Relaxed structures from a DFT study of the etch step *Zr + *OH + HI(g) → *Zr-I + H2O(g) (HI turning OH into H2O) on hydroxylated monoclinic ZrO2(-111), with 4.5 bridging OH per nm²

They can include metastable forms and reference structures, such as a clean host or a free molecule. Learned potentials proposed many of the starting structures, and made any amorphous part.

A slab (H13IO78Zr36), relaxed in r2SCAN+rVV10 with the first 45 atoms held:
128
Lattice="11.9703 0 0 -4.9808 11.1149 0 0 0 27.5" pbc="T T F"
H 0.136 2.003 6.001
H 6.455 5.707 6.001
H 0.808 9.414 6
H 7.439 2.711 6.131
H 1.79 6.416 6.131
H -3.862 10.115 6.135
O -0.314 2.757 6.399
O 6.005 6.461 6.4
O 0.357 10.167 6.4
O 7.946 3.331 6.665
O 2.297 7.037 6.664
O -3.355 10.739 6.665
O 10.665 0.424 7.316
O 5.014 4.129 7.315
O -0.636 7.834 7.316
O 4.149 0.677 7.63
O 8.146 0.699 7.563
Zr 9.684 2.355 7.648
O -1.501 4.382 7.631
O 2.496 4.404 7.561
Zr 4.033 6.059 7.648
O -3.155 8.109 7.562
O 4.819 8.087 7.63
Zr -1.617 9.764 7.647
Zr 3.741 2.632 8.046
Zr -1.91 6.337 8.046
Zr 4.411 10.042 8.046
Zr 6.226 0.108 8.101
Zr 0.575 3.813 8.1
Zr 6.894 7.518 8.101
O 1.751 2.014 8.175
O 8.07 5.719 8.178
O 2.42 9.424 8.178
Zr 0.501 0.4 8.405
Zr 6.821 4.106 8.405
Zr 1.17 7.811 8.405
O 5.89 2.14 8.743
O 0.24 5.845 8.743
O 6.559 9.55 8.743
O -0.659 2.231 9.026
O 5.661 5.936 9.027
O 0.01 9.641 9.027
O 8.57 3.07 9.241
O 2.919 6.775 9.241
O -2.731 10.48 9.241
O 3.798 3.01 9.989
O -1.854 6.721 9.987
O 4.467 10.424 9.992
O 6.689 0.197 10.323
O 1.035 3.898 10.314
O 7.352 7.609 10.318
O 0.241 0.315 10.546
O 6.562 4.019 10.545
O 0.911 7.725 10.547
Zr 5.563 2.029 10.844
Zr -0.09 5.735 10.844
Zr 6.228 9.443 10.85
O 4.248 0.464 11.011
O -1.406 4.17 11.005
O 4.914 7.874 11.014
Zr -0.281 2.339 11.166
Zr 6.035 6.046 11.167
Zr 0.388 9.751 11.171
Zr 8.621 3.561 11.259
Zr 2.967 7.259 11.263
Zr -2.68 10.965 11.263
O 9.743 1.729 11.421
O 4.091 5.428 11.415
O -1.558 9.136 11.42
Zr 8.432 0.156 11.595
Zr 2.774 3.862 11.585
Zr -2.878 7.571 11.584
O 1.782 1.872 11.883
O 8.092 5.586 11.88
O 2.447 9.284 11.886
O 7.306 1.996 12.118
O 1.648 5.693 12.109
O -3.999 9.406 12.113
O 4.547 2.886 12.442
O -1.116 6.582 12.441
O 5.211 10.29 12.456
O -0.205 2.86 13.18
O 6.091 6.538 13.195
O 0.44 10.243 13.196
O 8.985 3.683 13.393
O 3.336 7.345 13.389
O -2.303 11.073 13.398
O 8.09 0.043 13.703
O 2.45 3.752 13.69
O -3.207 7.463 13.69
Zr 1.531 1.779 14.023
Zr 7.844 5.493 14.024
Zr 2.193 9.182 14.022
O 0.267 0.182 14.256
Zr 7.768 2.086 14.311
O 6.596 3.884 14.287
Zr 2.115 5.785 14.325
O 0.933 7.583 14.254
Zr -3.538 9.499 14.331
Zr 4.604 3.257 14.382
Zr -1.054 6.969 14.379
Zr 5.267 10.672 14.404
O 9.854 1.548 14.698
Zr -1.337 3.558 14.76
O 4.189 5.217 14.804
Zr 4.966 7.236 14.784
O -1.462 8.926 14.801
Zr -0.675 10.95 14.791
O 5.843 1.491 14.857
O 0.189 5.198 14.863
O 6.518 8.906 14.879
O 3.325 1.764 15.12
O -2.331 5.47 15.121
O 3.995 9.139 15.085
O 0.381 2.561 15.759
O 6.712 6.278 15.767
O 1.07 9.972 15.763
O 2.986 6.838 16.033
O -2.652 10.552 16.033
O 8.694 3.095 16.052
H 0.888 3.178 16.298
H 7.218 6.925 16.269
H 1.598 10.59 16.284
H 1.875 0.187 16.435
H 2.524 7.59 16.42
H 8.243 3.833 16.479
I 9.263 0.462 17.683
H 4.304 10.186 18.523

A slab (H13IO78Zr36), relaxed in r2SCAN+rVV10 with the first 45 atoms held:
128
Lattice="11.9703 0 0 -4.9808 11.1149 0 0 0 27.5" pbc="T T F"
H 0.136 2.003 6.001
H 6.455 5.707 6.001
H 0.808 9.414 6
H 7.439 2.711 6.131
H 1.79 6.416 6.131
H -3.862 10.115 6.135
O -0.314 2.757 6.399
O 6.005 6.461 6.4
O 0.357 10.167 6.4
O 7.946 3.331 6.665
O 2.297 7.037 6.664
O -3.355 10.739 6.665
O 10.665 0.424 7.316
O 5.014 4.129 7.315
O -0.636 7.834 7.316
O 4.149 0.677 7.63
O 8.146 0.699 7.563
Zr 9.684 2.355 7.648
O -1.501 4.382 7.631
O 2.496 4.404 7.561
Zr 4.033 6.059 7.648
O -3.155 8.109 7.562
O 4.819 8.087 7.63
Zr -1.617 9.764 7.647
Zr 3.741 2.632 8.046
Zr -1.91 6.337 8.046
Zr 4.411 10.042 8.046
Zr 6.226 0.108 8.101
Zr 0.575 3.813 8.1
Zr 6.894 7.518 8.101
O 1.751 2.014 8.175
O 8.07 5.719 8.178
O 2.42 9.424 8.178
Zr 0.501 0.4 8.405
Zr 6.821 4.106 8.405
Zr 1.17 7.811 8.405
O 5.89 2.14 8.743
O 0.24 5.845 8.743
O 6.559 9.55 8.743
O -0.659 2.231 9.026
O 5.661 5.936 9.027
O 0.01 9.641 9.027
O 8.57 3.07 9.241
O 2.919 6.775 9.241
O -2.731 10.48 9.241
O 3.796 3.009 9.983
O -1.862 6.699 9.992
O 4.473 10.422 9.987
O 6.683 0.191 10.309
O 1.024 3.904 10.317
O 7.355 7.596 10.326
O 0.237 0.313 10.545
O 6.569 4.022 10.545
O 0.908 7.722 10.542
Zr 5.555 2.03 10.836
Zr -0.092 5.74 10.847
Zr 6.233 9.44 10.855
O 4.249 0.465 11.027
O 4.921 7.877 11.025
O -1.406 4.166 11.053
Zr -0.275 2.336 11.173
Zr 6.039 6.041 11.178
Zr 0.384 9.743 11.168
Zr 8.623 3.552 11.279
Zr 2.97 7.264 11.259
Zr -2.684 10.964 11.256
O 9.742 1.727 11.44
O 4.089 5.44 11.402
O -1.569 9.132 11.402
Zr 8.427 0.146 11.563
Zr 2.775 3.874 11.576
Zr -2.878 7.564 11.598
O 1.79 1.875 11.859
O 8.095 5.556 11.919
O 2.45 9.283 11.874
O 7.294 1.988 12.1
O 1.654 5.707 12.108
O -4.002 9.403 12.111
O 4.568 2.936 12.42
O -1.104 6.613 12.439
O 5.209 10.306 12.449
O -0.207 2.814 13.204
O 6.078 6.502 13.213
O 0.431 10.184 13.187
O 3.338 7.369 13.395
O -2.312 11.066 13.389
O 8.942 3.62 13.494
O 8.1 0.042 13.662
O 2.455 3.748 13.661
O -3.225 7.458 13.693
Zr 1.556 1.767 14.018
Zr 2.181 9.176 14.026
Zr 7.82 5.469 14.067
O 0.243 0.179 14.222
Zr 7.717 2.012 14.277
Zr 2.136 5.791 14.326
O 0.94 7.582 14.301
Zr -3.565 9.493 14.326
Zr 4.579 3.254 14.368
Zr -1.067 6.971 14.384
Zr 5.248 10.721 14.394
O 6.608 3.834 14.469
O 5.746 1.431 14.672
Zr -1.233 3.6 14.801
O 0.185 5.204 14.782
O 4.178 5.224 14.778
Zr 4.965 7.273 14.801
O -1.478 8.921 14.796
O 6.475 8.936 14.848
Zr -0.691 10.943 14.772
O 9.72 1.599 14.94
O 3.32 1.768 15.133
O -2.341 5.453 15.082
O 3.985 9.203 15.107
O 0.499 2.564 15.663
O 6.687 6.31 15.763
O 1.079 10.014 15.753
O 3.04 6.865 16.025
O -2.679 10.553 16.015
H 1.615 10.641 16.253
H 1.856 0.181 16.436
H 7.19 6.764 16.445
H 2.589 7.607 16.445
O 7.638 1.821 16.569
H 0.63 2.643 16.611
H 6.877 2.221 17.004
H 8.445 2.184 17.027
I 10.19 3.599 17.817

A slab (H13IO78Zr36), relaxed in r2SCAN+rVV10 with the first 45 atoms held:
128
Lattice="11.9703 0 0 -4.9808 11.1149 0 0 0 27.5" pbc="T T F"
H 0.136 2.003 6.001
H 6.455 5.707 6.001
H 0.808 9.414 6
H 7.439 2.711 6.131
H 1.79 6.416 6.131
H -3.862 10.115 6.135
O -0.314 2.757 6.399
O 6.005 6.461 6.4
O 0.357 10.167 6.4
O 7.946 3.331 6.665
O 2.297 7.037 6.664
O -3.355 10.739 6.665
O 10.665 0.424 7.316
O 5.014 4.129 7.315
O -0.636 7.834 7.316
O 4.149 0.677 7.63
O 8.146 0.699 7.563
Zr 9.684 2.355 7.648
O -1.501 4.382 7.631
O 2.496 4.404 7.561
Zr 4.033 6.059 7.648
O -3.155 8.109 7.562
O 4.819 8.087 7.63
Zr -1.617 9.764 7.647
Zr 3.741 2.632 8.046
Zr -1.91 6.337 8.046
Zr 4.411 10.042 8.046
Zr 6.226 0.108 8.101
Zr 0.575 3.813 8.1
Zr 6.894 7.518 8.101
O 1.751 2.014 8.175
O 8.07 5.719 8.178
O 2.42 9.424 8.178
Zr 0.501 0.4 8.405
Zr 6.821 4.106 8.405
Zr 1.17 7.811 8.405
O 5.89 2.14 8.743
O 0.24 5.845 8.743
O 6.559 9.55 8.743
O -0.659 2.231 9.026
O 5.661 5.936 9.027
O 0.01 9.641 9.027
O 8.57 3.07 9.241
O 2.919 6.775 9.241
O -2.731 10.48 9.241
O 3.798 3.009 9.989
O -1.854 6.721 9.987
O 4.467 10.424 9.992
O 6.689 0.198 10.322
O 1.036 3.898 10.314
O 7.352 7.609 10.318
O 0.241 0.315 10.546
O 6.562 4.019 10.545
O 0.91 7.724 10.547
Zr 5.563 2.03 10.844
Zr -0.09 5.735 10.844
Zr 6.228 9.443 10.85
O 4.248 0.464 11.012
O -1.406 4.17 11.005
O 4.914 7.874 11.013
Zr -0.281 2.339 11.166
Zr 6.035 6.046 11.167
Zr 0.388 9.751 11.171
Zr 8.621 3.561 11.259
Zr 2.967 7.258 11.262
Zr -2.68 10.965 11.263
O 9.743 1.729 11.421
O 4.091 5.428 11.415
O -1.558 9.136 11.421
Zr 8.432 0.156 11.595
Zr 2.774 3.862 11.585
Zr -2.878 7.571 11.584
O 1.781 1.872 11.883
O 8.092 5.586 11.88
O 2.447 9.283 11.885
O 7.306 1.996 12.118
O 1.648 5.692 12.109
O -3.999 9.407 12.113
O 4.547 2.885 12.442
O -1.116 6.583 12.442
O 5.21 10.289 12.456
O -0.203 2.861 13.181
O 6.091 6.538 13.195
O 0.439 10.243 13.197
O 8.986 3.685 13.393
O 3.335 7.344 13.389
O -2.303 11.073 13.399
O 8.089 0.042 13.703
O 2.45 3.751 13.691
O -3.206 7.463 13.691
Zr 1.531 1.778 14.024
Zr 7.844 5.493 14.023
Zr 2.193 9.182 14.021
O 0.266 0.182 14.257
Zr 7.769 2.086 14.31
O 6.597 3.884 14.287
Zr 2.115 5.785 14.326
O 0.933 7.583 14.254
Zr -3.538 9.5 14.333
Zr 4.604 3.257 14.382
Zr -1.055 6.97 14.379
Zr 5.266 10.672 14.404
O 9.854 1.55 14.692
Zr -1.337 3.56 14.759
O 4.189 5.216 14.805
Zr 4.966 7.236 14.783
O -1.461 8.928 14.804
Zr -0.675 10.951 14.793
O 5.844 1.491 14.858
O 0.188 5.199 14.863
O 6.518 8.906 14.879
O 3.326 1.763 15.121
O -2.331 5.471 15.122
O 3.995 9.138 15.084
O 0.379 2.558 15.76
O 6.712 6.277 15.767
O 1.075 9.973 15.764
O 2.986 6.838 16.034
O -2.659 10.55 16.035
O 8.697 3.093 16.053
H 0.884 3.169 16.307
H 7.221 6.924 16.266
H 1.608 10.591 16.28
H 1.858 0.18 16.437
H 2.524 7.592 16.418
H 8.245 3.832 16.478
I 9.276 0.441 17.664
H 4.306 10.139 18.459

A slab (H11IO77Zr36), relaxed in r2SCAN+rVV10 with the first 45 atoms held:
125
Lattice="11.9703 0 0 -4.9808 11.1149 0 0 0 27.5" pbc="T T F"
H 0.136 2.003 6.001
H 6.455 5.707 6.001
H 0.808 9.414 6
H 7.439 2.711 6.131
H 1.79 6.416 6.131
H -3.862 10.115 6.135
O -0.314 2.757 6.399
O 6.005 6.461 6.4
O 0.357 10.167 6.4
O 7.946 3.331 6.665
O 2.297 7.037 6.664
O -3.355 10.739 6.665
O 10.665 0.424 7.316
O 5.014 4.129 7.315
O -0.636 7.834 7.316
O 4.149 0.677 7.63
O 8.146 0.699 7.563
Zr 9.684 2.355 7.648
O -1.501 4.382 7.631
O 2.496 4.404 7.561
Zr 4.033 6.059 7.648
O -3.155 8.109 7.562
O 4.819 8.087 7.63
Zr -1.617 9.764 7.647
Zr 3.741 2.632 8.046
Zr -1.91 6.337 8.046
Zr 4.411 10.042 8.046
Zr 6.226 0.108 8.101
Zr 0.575 3.813 8.1
Zr 6.894 7.518 8.101
O 1.751 2.014 8.175
O 8.07 5.719 8.178
O 2.42 9.424 8.178
Zr 0.501 0.4 8.405
Zr 6.821 4.106 8.405
Zr 1.17 7.811 8.405
O 5.89 2.14 8.743
O 0.24 5.845 8.743
O 6.559 9.55 8.743
O -0.659 2.231 9.026
O 5.661 5.936 9.027
O 0.01 9.641 9.027
O 8.57 3.07 9.241
O 2.919 6.775 9.241
O -2.731 10.48 9.241
O 3.796 3.021 9.98
O -1.856 6.712 9.992
O 4.474 10.431 9.986
O 6.682 0.192 10.31
O 1.029 3.902 10.312
O 7.358 7.601 10.324
O 0.239 0.313 10.542
O 6.566 4.024 10.547
O 0.912 7.726 10.545
Zr 5.554 2.03 10.838
Zr -0.09 5.741 10.846
Zr 6.232 9.439 10.854
O 4.245 0.461 11.01
O -1.408 4.17 11.026
O 4.916 7.878 11.005
Zr -0.278 2.335 11.146
Zr 6.043 6.045 11.184
Zr 0.386 9.748 11.171
Zr 8.618 3.562 11.274
Zr 2.972 7.267 11.262
Zr -2.682 10.961 11.26
O 9.749 1.735 11.44
O 4.097 5.436 11.428
O -1.562 9.133 11.414
Zr 8.427 0.156 11.567
Zr 2.773 3.87 11.578
Zr -2.877 7.565 11.598
O 1.776 1.873 11.872
O 8.105 5.572 11.908
O 2.45 9.292 11.881
O 7.301 1.988 12.088
O 1.657 5.705 12.109
O -4 9.405 12.115
O 4.514 2.874 12.418
O -1.097 6.598 12.446
O 5.206 10.309 12.445
O -0.196 2.869 13.173
O 6.111 6.585 13.195
O 0.44 10.223 13.195
O 3.355 7.383 13.394
O -2.31 11.068 13.392
O 8.973 3.64 13.464
O 8.101 0.069 13.673
O 2.451 3.754 13.681
O -3.201 7.458 13.699
Zr 1.559 1.77 14.019
Zr 2.192 9.197 14.029
O 6.563 3.874 14.137
Zr 7.843 5.489 14.065
O 0.25 0.207 14.238
Zr 7.711 2.06 14.281
Zr 2.147 5.803 14.326
O 0.952 7.591 14.274
Zr -3.557 9.494 14.337
Zr 4.587 3.267 14.357
Zr -1.042 6.976 14.388
Zr 5.251 10.723 14.386
Zr -1.247 3.57 14.723
O 5.794 1.472 14.75
O 4.192 5.227 14.786
Zr 4.985 7.286 14.784
O -1.465 8.928 14.795
O 6.479 8.941 14.813
Zr -0.688 10.949 14.786
O 9.775 1.602 14.88
O 0.231 5.198 14.857
O 3.318 1.766 15.124
O -2.277 5.434 15.073
O 3.986 9.218 15.114
O 0.421 2.557 15.744
O 6.703 6.308 15.734
O 1.066 10 15.758
O 3.042 6.869 16.026
O -2.672 10.558 16.015
H 0.93 3.13 16.327
H 1.57 10.593 16.328
H 1.858 0.182 16.44
H 2.595 7.613 16.445
H 6.657 5.672 16.461
I 8.041 3.144 17.095
